Relaxed point defects in ZrN (Fm-3m)

Each is one defect in a periodic cell, named by the atoms that it adds and removes. Nearby atoms may have rearranged, and its site needn't be the most stable one. Unless it was free, the lattice is the bulk crystal's, which may come from another functional.

One N vacancy (N26Zr27), relaxed in r2SCAN:
53
Lattice="6.879 0 -6.879 -6.879 -6.879 0 0 6.879 -6.879" pbc="T T T"
Zr 0.013 0.013 -13.745
Zr 4.573 4.573 -13.745
N -0.011 -0.011 -11.465
N 4.597 4.597 -11.465
Zr 6.872 4.593 -11.465
Zr 4.593 6.872 -11.465
N -0.008 -2.285 -9.164
Zr 2.293 -2.286 -9.165
N -2.285 -0.008 -9.164
Zr 0.013 0.013 -9.185
N 2.293 -0.011 -9.161
Zr 4.573 0.013 -9.185
Zr -2.286 2.293 -9.165
N -0.011 2.293 -9.161
N 4.597 2.293 -9.161
Zr 6.872 2.293 -9.165
Zr 0.013 4.573 -9.185
N 2.293 4.597 -9.161
Zr 4.573 4.573 -9.185
Zr 2.293 6.872 -9.165
Zr 2.293 2.293 -9.134
N -0.011 -4.586 -6.89
N -2.285 -2.285 -6.888
Zr 0.013 -2.306 -6.866
N 2.293 -2.282 -6.89
N -4.586 -0.011 -6.89
Zr -2.306 0.013 -6.866
N -0.008 -0.008 -6.888
Zr 2.293 -0.007 -6.886
N 4.595 -0.008 -6.888
N -2.282 2.293 -6.89
Zr -0.007 2.293 -6.886
N 2.293 2.293 -6.865
Zr 4.593 2.293 -6.886
N -0.008 4.595 -6.888
Zr 2.293 4.593 -6.886
N -2.307 -4.586 -4.586
Zr -0.038 -4.586 -4.586
N -4.586 -2.307 -4.586
Zr -2.286 -2.286 -4.586
N -0.011 -2.282 -4.586
Zr 2.293 -2.255 -4.586
Zr -4.586 -0.038 -4.586
N -2.282 -0.011 -4.586
Zr -0.007 -0.007 -4.586
N 2.293 0.014 -4.586
Zr -2.255 2.293 -4.586
N 0.014 2.293 -4.586
Zr 2.293 2.293 -4.586
N -4.586 -4.586 -2.307
N -2.285 -2.285 -2.285
N -0.008 -0.008 -2.285
Zr -4.586 -4.586 -0.038
